Relaxed structures: P-4m2 AlGaAs2(100) [zincblende (110)] on P63/mmc SrCuAs(10-10)

5 cells of AlGaAs2(100) on 3 of SrCuAs(10-10), with [02-1] along [1-21-3]; the film is strained by +0.6% and −5.0% in the plane and +0.8% along its normal. The learned potential PET-MAD placed the film on the substrate, for up to three pairs of terminations. DFT then relaxed up to 6 Å on each side of the interface, with the rest of the substrate held and the rest of the film rigid, and the same atoms of each slab alone.

The interface (30 Al, 96 As, 36 Cu, 30 Ga and 36 Sr atoms), relaxed in r2SCAN+rVV10:
228
Lattice="4.242 8.5123 0 -8.484 8.5123 0 0 0 60.48" pbc="T T F"
Cu -6.363 6.383 7.028
Cu -2.121 6.383 7.028
Cu 2.121 6.383 7.028
As -4.242 6.378 7.863
As 0 6.378 7.863
As -4.242 14.89 7.863
Sr -2.12 4.232 9.132
Sr -6.36 8.537 9.134
Sr -2.118 8.537 9.134
Sr 2.124 8.537 9.134
Sr -6.362 12.745 9.132
Sr -2.12 12.745 9.132
As 0.001 2.127 10.257
Cu -4.245 6.385 10.302
Cu -0.002 6.385 10.302
As -4.24 10.64 10.257
As 0.001 10.64 10.257
Cu -4.245 14.897 10.302
Cu -2.12 2.131 11.524
As -2.123 6.383 11.513
As 2.119 6.383 11.513
Cu -6.362 10.643 11.524
Cu -2.12 10.643 11.524
As -2.123 14.896 11.513
Sr 0 0 12.743
Sr -4.242 4.256 12.743
Sr 0 4.256 12.743
Sr -4.242 8.512 12.743
Sr 0 8.512 12.743
Sr -4.242 12.768 12.743
As -2.121 2.128 13.968
Cu -6.363 6.384 13.968
Cu -2.121 6.384 13.968
Cu 2.121 6.384 13.968
As -6.363 10.64 13.968
As -2.121 10.64 13.968
Cu 0 2.128 15.193
As -4.242 6.384 15.193
As 0 6.384 15.193
Cu -4.242 10.64 15.193
Cu 0 10.64 15.193
As -4.242 14.897 15.193
Sr -2.121 4.256 16.417
Sr 2.121 4.256 16.417
Sr -6.363 8.512 16.417
Sr -2.121 8.512 16.417
Sr 2.121 8.512 16.417
Sr -2.121 12.768 16.417
As 0 2.128 17.642
Cu -4.242 6.384 17.642
Cu 0 6.384 17.642
As -4.242 10.64 17.642
As 0 10.64 17.642
Cu -4.242 14.897 17.642
Cu -2.121 2.128 18.866
As -6.363 6.384 18.866
As -2.121 6.384 18.866
As 2.121 6.384 18.866
Cu -6.363 10.64 18.866
Cu -2.121 10.64 18.866
Sr 0 0 20.091
Sr -4.242 4.256 20.091
Sr 0 4.256 20.091
Sr -4.242 8.512 20.091
Sr 0 8.512 20.091
Sr -4.242 12.768 20.091
As -2.121 2.128 21.315
Cu -6.363 6.384 21.315
Cu -2.121 6.384 21.315
Cu 2.121 6.384 21.315
As -6.363 10.64 21.315
As -2.121 10.64 21.315
Cu 0 2.128 22.54
As -4.242 6.384 22.54
As 0 6.384 22.54
Cu -4.242 10.64 22.54
Cu 0 10.64 22.54
As -4.242 14.897 22.54
Sr -2.113 4.286 23.745
Sr -6.365 8.492 23.76
Sr -2.123 8.512 23.764
Sr 2.119 8.489 23.763
Sr -6.354 12.766 23.797
Sr -2.145 12.789 23.768
As 0.027 2.12 24.993
Cu -4.238 6.404 24.958
Cu 0.01 6.388 24.979
As -4.262 10.636 25.018
As -0.036 10.64 24.955
Cu -4.257 14.868 24.993
Cu -2.146 2.16 26.011
Cu -2.152 10.669 26.125
As -2.083 6.41 26.209
As 2.098 6.37 26.245
Cu -6.337 10.543 26.224
As -2.134 14.903 26.189
Sr -4.229 4.401 27.32
Sr -4.195 8.382 27.444
Sr -4.254 16.936 27.383
Sr 0.017 4.276 27.461
Sr -0.02 8.482 27.492
Sr -4.325 12.955 27.728
As -2.145 2.199 28.336
As -2.186 10.976 28.517
As -6.375 10.306 28.685
Cu -0.028 10.912 29.4
Cu -0.069 2.054 29.497
Cu -4.211 10.401 29.705
As -2.559 15.093 30.635
As -3.413 8.117 30.736
As -5.881 13.42 30.793
Al -5.826 8.805 30.854
Al -2.092 10.164 31.027
As 0.195 9.441 31.209
Al -3.138 3.242 31.338
As -0.767 3.281 31.293
Al -4.739 15.373 31.521
Al 0.463 5.218 31.732
Ga -2.934 7.126 32.943
As -2.922 11.68 32.88
Ga -5.296 12.151 32.923
Ga -2.018 13.943 32.852
As -3.897 4.897 32.982
As -6.316 9.965 32.998
Ga -0.146 1.988 33.231
As 3.006 8.345 33.249
As -0.544 6.671 33.291
Ga 0.642 8.735 33.413
Al -2.434 10.525 35.029
As -5.922 13.356 35.031
As -2.514 15.07 35.038
Al -3.251 3.744 35.071
As -3.407 8.307 35.064
Al -5.765 8.769 35.078
As -0.9 3.199 35.176
Al 0.194 5.323 35.175
As -0.063 10.105 35.22
Al -4.859 15.525 35.175
Ga -0.253 1.964 37.123
As -3.834 4.903 37.123
As -0.441 6.605 37.123
Ga -2.798 7.071 37.123
As 2.953 8.307 37.123
Ga 0.595 8.773 37.123
As -6.38 10.01 37.123
As -2.986 11.713 37.123
Ga -5.343 12.178 37.123
Ga -1.95 13.881 37.123
As -0.873 3.198 39.137
Al -3.229 3.666 39.137
Al 0.164 5.369 39.137
As -3.418 8.305 39.137
Al -5.775 8.774 39.137
As -0.025 10.008 39.137
Al -2.381 10.476 39.137
As -5.964 13.413 39.137
As -2.57 15.115 39.137
Al -4.926 15.584 39.137
Ga -0.253 1.964 41.151
As -3.834 4.903 41.15
As -0.441 6.605 41.15
Ga -2.798 7.071 41.151
As 2.953 8.307 41.15
Ga 0.595 8.773 41.151
As -6.38 10.01 41.15
As -2.986 11.713 41.15
Ga -5.343 12.178 41.151
Ga -1.95 13.881 41.151
As -0.873 3.198 43.164
Al -3.229 3.666 43.164
Al 0.164 5.369 43.164
As -3.418 8.305 43.164
Al -5.775 8.774 43.164
As -0.025 10.008 43.164
Al -2.381 10.476 43.164
As -5.964 13.413 43.164
As -2.57 15.115 43.164
Al -4.926 15.584 43.164
Ga -0.253 1.964 45.178
As -3.834 4.903 45.177
As -0.441 6.605 45.177
Ga -2.798 7.071 45.178
As 2.953 8.307 45.177
Ga 0.595 8.773 45.178
As -6.38 10.01 45.177
As -2.986 11.713 45.177
Ga -5.343 12.178 45.178
Ga -1.95 13.881 45.178
As -0.873 3.198 47.191
Al -3.229 3.666 47.192
Al 0.164 5.369 47.192
As -3.418 8.305 47.191
Al -5.775 8.774 47.192
As -0.025 10.008 47.191
Al -2.381 10.476 47.192
As -5.964 13.413 47.191
As -2.57 15.115 47.191
Al -4.926 15.584 47.192
Ga -0.247 1.943 49.178
As -3.822 4.867 49.231
As -0.428 6.569 49.231
Ga -2.792 7.051 49.178
As 2.966 8.271 49.231
Ga 0.601 8.753 49.178
As -6.367 9.974 49.231
As -2.973 11.676 49.231
Ga -5.337 12.158 49.178
Ga -1.944 13.861 49.178
As -0.876 3.207 51.183
As -3.421 8.315 51.183
As -0.027 10.017 51.183
As -5.966 13.422 51.183
As -2.572 15.125 51.183
Al -3.234 3.681 51.326
Al 0.159 5.383 51.326
Al -5.78 8.788 51.326
Al -2.386 10.491 51.326
Al -4.931 15.598 51.326
Ga -0.065 1.579 52.749
Ga -2.61 6.687 52.749
Ga 0.783 8.389 52.749
Ga -5.155 11.794 52.749
Ga -1.762 13.497 52.749
As -3.762 4.747 53.48
As -0.368 6.449 53.48
As 3.025 8.151 53.48
As -6.307 9.854 53.48
As -2.913 11.556 53.48

The strained slab of P-4m2 AlGaAs2(100) [zincblende (110)] alone (30 Al, 60 As and 30 Ga atoms), relaxed in r2SCAN+rVV10:
120
Lattice="4.242 8.5123 0 -8.484 8.5123 0 0 0 35.84" pbc="T T F"
As -0.785 3.013 6.587
As -3.331 8.121 6.587
As 0.063 9.823 6.587
As -5.876 13.228 6.587
As -2.483 14.93 6.587
Al -3.038 3.272 7.29
Al 0.355 4.974 7.29
Al -5.584 8.379 7.29
Al -2.19 10.082 7.29
Al -4.735 15.189 7.29
Ga -0.272 1.976 8.766
Ga -2.817 7.083 8.766
Ga 0.576 8.786 8.766
Ga -5.363 12.191 8.765
Ga -1.969 13.893 8.766
As -3.847 4.898 8.876
As -0.453 6.6 8.876
As 2.941 8.303 8.876
As -6.392 10.005 8.876
As -2.998 11.707 8.876
As -0.863 3.167 10.852
Al -3.227 3.648 10.893
Al 0.167 5.35 10.893
As -3.409 8.274 10.852
Al -5.772 8.755 10.892
As -0.015 9.977 10.852
Al -2.378 10.458 10.892
As -5.954 13.382 10.852
As -2.56 15.084 10.852
Al -4.924 15.565 10.892
Ga -0.26 1.952 12.889
As -3.841 4.891 12.889
As -0.448 6.593 12.889
Ga -2.805 7.059 12.889
As 2.946 8.296 12.889
Ga 0.588 8.762 12.889
As -6.387 9.998 12.889
As -2.993 11.701 12.889
Ga -5.351 12.167 12.889
Ga -1.957 13.869 12.889
As -0.88 3.186 14.902
Al -3.237 3.655 14.903
Al 0.157 5.357 14.903
As -3.425 8.294 14.902
Al -5.782 8.762 14.903
As -0.032 9.996 14.902
Al -2.388 10.464 14.903
As -5.971 13.401 14.902
As -2.577 15.104 14.902
Al -4.933 15.572 14.903
Ga -0.26 1.952 16.916
As -3.841 4.891 16.916
As -0.448 6.593 16.916
Ga -2.805 7.059 16.916
As 2.946 8.296 16.916
Ga 0.588 8.762 16.916
As -6.387 9.998 16.916
As -2.993 11.701 16.916
Ga -5.351 12.167 16.916
Ga -1.957 13.869 16.916
As -0.88 3.186 18.93
Al -3.237 3.655 18.93
Al 0.157 5.357 18.93
As -3.425 8.294 18.93
Al -5.782 8.762 18.93
As -0.032 9.996 18.93
Al -2.388 10.464 18.93
As -5.971 13.401 18.93
As -2.577 15.104 18.93
Al -4.933 15.572 18.93
Ga -0.26 1.952 20.944
As -3.841 4.891 20.943
As -0.448 6.593 20.943
Ga -2.805 7.059 20.944
As 2.946 8.296 20.943
Ga 0.588 8.762 20.944
As -6.387 9.998 20.943
As -2.993 11.701 20.943
Ga -5.351 12.167 20.944
Ga -1.957 13.869 20.944
As -0.88 3.186 22.957
Al -3.237 3.655 22.957
Al 0.157 5.357 22.957
As -3.425 8.294 22.957
Al -5.782 8.762 22.957
As -0.032 9.996 22.957
Al -2.388 10.464 22.957
As -5.971 13.401 22.957
As -2.577 15.104 22.957
Al -4.933 15.572 22.957
Ga -0.254 1.932 24.944
Ga -2.799 7.039 24.944
Ga 0.594 8.742 24.944
Ga -5.344 12.146 24.944
Ga -1.951 13.849 24.944
As -3.829 4.855 24.997
As -0.435 6.557 24.997
As 2.958 8.26 24.997
As -6.374 9.962 24.997
As -2.98 11.665 24.997
As -0.883 3.196 26.949
As -3.428 8.303 26.949
As -0.034 10.005 26.949
As -5.973 13.41 26.949
As -2.58 15.113 26.949
Al -3.241 3.669 27.092
Al 0.152 5.372 27.092
Al -5.787 8.777 27.092
Al -2.393 10.479 27.092
Al -4.938 15.586 27.092
Ga -0.072 1.568 28.515
Ga -2.617 6.675 28.515
Ga 0.776 8.377 28.515
Ga -5.162 11.783 28.515
Ga -1.769 13.485 28.515
As -3.769 4.735 29.245
As -0.375 6.437 29.245
As 3.018 8.14 29.245
As -6.314 9.842 29.245
As -2.92 11.545 29.245

The interface (30 Al, 96 As, 36 Cu, 30 Ga and 36 Sr atoms), relaxed in r2SCAN+rVV10:
228
Lattice="4.242 8.5123 0 -8.484 8.5123 0 0 0 60.48" pbc="T T F"
Cu -6.363 6.383 6.999
Cu -2.121 6.383 6.999
Cu 2.121 6.383 6.999
As -4.242 6.378 7.834
As 0 6.378 7.834
As -4.242 14.89 7.834
Sr -2.12 4.232 9.102
Sr -6.36 8.537 9.104
Sr -2.118 8.537 9.104
Sr 2.124 8.537 9.104
Sr -6.362 12.745 9.102
Sr -2.12 12.745 9.102
As 0.001 2.127 10.228
As -4.24 10.64 10.228
As 0.001 10.64 10.228
Cu -4.245 6.385 10.272
Cu -0.002 6.385 10.272
Cu -4.245 14.897 10.272
Cu -2.12 2.131 11.495
As -2.123 6.383 11.484
As 2.119 6.383 11.484
Cu -6.362 10.643 11.495
Cu -2.12 10.643 11.495
As -2.123 14.896 11.484
Sr 0 0 12.714
Sr -4.242 4.256 12.714
Sr 0 4.256 12.714
Sr -4.242 8.512 12.714
Sr 0 8.512 12.714
Sr -4.242 12.768 12.714
As -2.121 2.128 13.938
Cu -6.363 6.384 13.938
Cu -2.121 6.384 13.938
Cu 2.121 6.384 13.938
As -6.363 10.64 13.938
As -2.121 10.64 13.938
Cu 0 2.128 15.163
As -4.242 6.384 15.163
As 0 6.384 15.163
Cu -4.242 10.64 15.163
Cu 0 10.64 15.163
As -4.242 14.897 15.163
Sr -2.121 4.256 16.387
Sr 2.121 4.256 16.387
Sr -6.363 8.512 16.387
Sr -2.121 8.512 16.387
Sr 2.121 8.512 16.387
Sr -2.121 12.768 16.387
As 0 2.128 17.612
Cu -4.242 6.384 17.612
Cu 0 6.384 17.612
As -4.242 10.64 17.612
As 0 10.64 17.612
Cu -4.242 14.897 17.612
Cu -2.121 2.128 18.836
As -6.363 6.384 18.836
As -2.121 6.384 18.836
As 2.121 6.384 18.836
Cu -6.363 10.64 18.836
Cu -2.121 10.64 18.836
Sr 0 0 20.061
Sr -4.242 4.256 20.061
Sr 0 4.256 20.061
Sr -4.242 8.512 20.061
Sr 0 8.512 20.061
Sr -4.242 12.768 20.061
As -2.121 2.128 21.285
Cu -6.363 6.384 21.285
Cu -2.121 6.384 21.285
Cu 2.121 6.384 21.285
As -6.363 10.64 21.285
As -2.121 10.64 21.285
Cu 0 2.128 22.51
As -4.242 6.384 22.51
As 0 6.384 22.51
Cu -4.242 10.64 22.51
Cu 0 10.64 22.51
As -4.242 14.897 22.51
Sr 2.098 4.28 23.746
Sr -6.363 8.512 23.744
Sr -2.121 8.487 23.745
Sr 2.118 8.493 23.739
Sr -2.112 12.799 23.726
Sr -2.113 4.258 23.774
As -4.275 10.643 24.925
Cu -4.238 14.922 24.933
As -0.019 2.123 24.976
Cu -4.231 6.394 24.956
Cu -0.013 6.362 24.971
As 0.031 10.634 24.958
Cu -2.136 10.653 25.985
Cu -6.4 10.677 26.1
As -6.328 6.418 26.183
As -2.141 6.374 26.218
As 2.112 6.396 26.163
Cu 2.147 10.555 26.191
Sr -4.226 12.903 27.288
Sr -4.229 4.288 27.444
Sr 0.003 8.419 27.392
Sr -4.204 16.906 27.435
Sr -4.266 8.499 27.483
Sr -0.088 4.409 27.686
As -2.123 10.667 28.3
As -6.41 10.967 28.492
As 2.124 10.382 28.642
Cu -4.238 10.945 29.379
Cu -0.05 10.607 29.47
Cu 0.044 1.866 29.701
As 1.631 6.654 30.657
As -7.656 8.076 30.736
As -1.685 4.979 30.816
Ga 2.699 8.823 30.949
Ga -6.426 10.177 31.145
As -4.134 9.51 31.205
As -0.812 11.876 31.208
Ga -3.195 11.851 31.334
Ga -0.546 6.929 31.552
Ga -3.837 5.279 31.752
As 1.267 3.249 32.92
Al -1.103 3.74 32.929
Al 2.211 5.496 32.851
As 2.139 10.057 33.02
As -3.918 13.465 33.02
Al -2.928 15.674 32.963
Al -0.189 10.591 33.158
As -4.793 6.747 33.322
As -1.259 8.429 33.257
Al -3.616 8.822 33.386
As -1.71 4.922 35.046
As 1.707 6.622 35.034
Ga -6.705 10.592 35.046
As -7.675 8.371 35.061
Ga 2.692 8.839 35.086
Ga -3.278 12.314 35.092
Ga -4.079 5.375 35.199
Ga -0.637 7.085 35.186
As -4.337 10.169 35.217
As -0.929 11.765 35.151
As 1.225 3.271 37.128
Al -1.131 3.739 37.128
Al 2.262 5.442 37.128
As -4.714 6.676 37.128
Al -7.07 7.144 37.128
As -1.32 8.378 37.128
Al -3.676 8.847 37.128
As 2.074 10.081 37.128
Al -0.283 10.549 37.128
As -3.865 13.486 37.128
As -1.736 4.976 39.141
Ga -4.093 5.441 39.142
As 1.657 6.678 39.141
Ga -0.7 7.144 39.142
As -7.675 8.38 39.141
Ga 2.694 8.847 39.142
As -4.281 10.083 39.141
Ga -6.639 10.549 39.142
As -0.888 11.786 39.141
Ga -3.245 12.251 39.142
As 1.225 3.271 41.155
Al -1.131 3.739 41.155
Al 2.262 5.442 41.155
As -4.714 6.676 41.155
Al -7.07 7.144 41.155
As -1.32 8.378 41.155
Al -3.676 8.847 41.155
As 2.074 10.081 41.155
Al -0.283 10.549 41.155
As -3.865 13.486 41.155
As -1.736 4.976 43.169
Ga -4.093 5.441 43.169
As 1.657 6.678 43.169
Ga -0.7 7.144 43.169
As -7.675 8.38 43.169
Ga 2.694 8.847 43.169
As -4.281 10.083 43.169
Ga -6.639 10.549 43.169
As -0.888 11.786 43.169
Ga -3.245 12.251 43.169
As 1.225 3.271 45.182
Al -1.131 3.739 45.183
Al 2.262 5.442 45.183
As -4.714 6.676 45.182
Al -7.07 7.144 45.183
As -1.32 8.378 45.182
Al -3.676 8.847 45.183
As 2.074 10.081 45.182
Al -0.283 10.549 45.183
As -3.865 13.486 45.182
As -1.736 4.976 47.196
Ga -4.093 5.441 47.196
As 1.657 6.678 47.196
Ga -0.7 7.144 47.196
As -7.675 8.38 47.196
Ga 2.694 8.847 47.196
As -4.281 10.083 47.196
Ga -6.639 10.549 47.196
As -0.888 11.786 47.196
Ga -3.245 12.251 47.196
As 1.237 3.26 49.222
Al -1.123 3.735 49.193
Al 2.27 5.437 49.193
As -4.702 6.665 49.222
Al -7.062 7.139 49.193
As -1.308 8.367 49.222
Al -3.668 8.842 49.193
As 2.085 10.07 49.222
Al -0.275 10.544 49.193
As -3.853 13.475 49.222
As -1.74 4.982 51.202
As 1.653 6.684 51.202
As -7.679 8.387 51.202
As -4.286 10.089 51.202
As -0.892 11.792 51.202
Ga -4.106 5.467 51.311
Ga -0.713 7.17 51.311
Ga 2.681 8.872 51.311
Ga -6.652 10.575 51.311
Ga -3.258 12.277 51.311
Al -0.936 3.361 52.798
Al 2.458 5.064 52.798
Al -3.481 8.469 52.798
Al -0.088 10.171 52.798
Al -2.633 15.278 52.798
As 1.319 3.097 53.489
As -4.62 6.502 53.489
As -1.226 8.205 53.489
As 2.167 9.907 53.489
As -3.771 13.312 53.489

The strained slab of P-4m2 AlGaAs2(100) [zincblende (110)] alone (30 Al, 60 As and 30 Ga atoms), relaxed in r2SCAN+rVV10:
120
Lattice="4.242 8.5123 0 -8.484 8.5123 0 0 0 35.84" pbc="T T F"
As -1.67 4.825 6.593
As 1.724 6.527 6.593
As -7.608 8.229 6.592
As -4.214 9.932 6.593
As -0.821 11.634 6.592
Ga -3.913 5.066 7.323
Ga -0.52 6.768 7.323
Ga 2.874 8.471 7.323
Ga -6.458 10.173 7.323
Ga -3.065 11.876 7.323
Al -1.143 3.761 8.751
Al 2.251 5.463 8.751
Al -7.081 7.166 8.75
Al -3.688 8.868 8.751
Al -0.294 10.571 8.75
As 1.217 3.286 8.89
As -4.721 6.691 8.89
As -1.327 8.394 8.89
As 2.066 10.096 8.89
As -3.873 13.501 8.89
As -1.735 4.952 10.84
As 1.659 6.654 10.84
As -7.674 8.356 10.839
As -4.28 10.059 10.84
As -0.886 11.762 10.84
Ga -4.097 5.43 10.896
Ga -0.703 7.133 10.896
Ga 2.69 8.835 10.896
Ga -6.642 10.537 10.896
Ga -3.248 12.24 10.896
As 1.22 3.275 12.883
Al -1.136 3.744 12.883
Al 2.257 5.446 12.883
As -4.719 6.68 12.883
Al -7.075 7.149 12.883
As -1.325 8.383 12.883
Al -3.682 8.851 12.883
As 2.068 10.085 12.883
Al -0.288 10.553 12.883
As -3.87 13.49 12.883
As -1.741 4.98 14.896
Ga -4.099 5.446 14.897
As 1.652 6.682 14.896
Ga -0.705 7.148 14.897
As -7.68 8.385 14.896
Ga 2.688 8.851 14.897
As -4.286 10.087 14.896
Ga -6.644 10.553 14.897
As -0.893 11.79 14.896
Ga -3.25 12.256 14.897
As 1.22 3.275 16.91
Al -1.136 3.744 16.91
Al 2.257 5.446 16.91
As -4.719 6.68 16.91
Al -7.075 7.149 16.91
As -1.325 8.383 16.91
Al -3.682 8.851 16.91
As 2.068 10.085 16.91
Al -0.288 10.553 16.91
As -3.87 13.49 16.91
As -1.741 4.98 18.924
Ga -4.099 5.446 18.924
As 1.652 6.682 18.924
Ga -0.705 7.148 18.924
As -7.68 8.385 18.924
Ga 2.688 8.851 18.924
As -4.286 10.087 18.924
Ga -6.644 10.553 18.924
As -0.893 11.79 18.924
Ga -3.25 12.256 18.924
As 1.22 3.275 20.937
Al -1.136 3.744 20.938
Al 2.257 5.446 20.938
As -4.719 6.68 20.937
Al -7.075 7.149 20.938
As -1.325 8.383 20.937
Al -3.682 8.851 20.938
As 2.068 10.085 20.937
Al -0.288 10.553 20.938
As -3.87 13.49 20.937
As -1.741 4.98 22.951
Ga -4.099 5.446 22.951
As 1.652 6.682 22.951
Ga -0.705 7.148 22.951
As -7.68 8.385 22.951
Ga 2.688 8.851 22.951
As -4.286 10.087 22.951
Ga -6.644 10.553 22.951
As -0.893 11.79 22.951
Ga -3.25 12.256 22.951
Al -1.128 3.739 24.948
Al 2.265 5.441 24.948
Al -7.067 7.144 24.948
Al -3.674 8.846 24.948
Al -0.28 10.549 24.948
As 1.232 3.264 24.977
As -4.707 6.669 24.977
As -1.313 8.372 24.977
As 2.08 10.074 24.977
As -3.859 13.479 24.977
As -1.746 4.986 26.957
As 1.648 6.689 26.957
As -7.685 8.391 26.957
As -4.291 10.094 26.957
As -0.897 11.796 26.957
Ga -4.112 5.471 27.066
Ga -0.718 7.174 27.066
Ga 2.675 8.876 27.066
Ga -6.657 10.579 27.066
Ga -3.263 12.281 27.066
Al -0.941 3.365 28.553
Al 2.452 5.068 28.553
Al -3.486 8.473 28.553
Al -0.093 10.175 28.553
Al -2.638 15.283 28.553
As 1.314 3.102 29.244
As -4.625 6.506 29.244
As -1.231 8.209 29.244
As 2.162 9.912 29.244
As -3.776 13.316 29.244
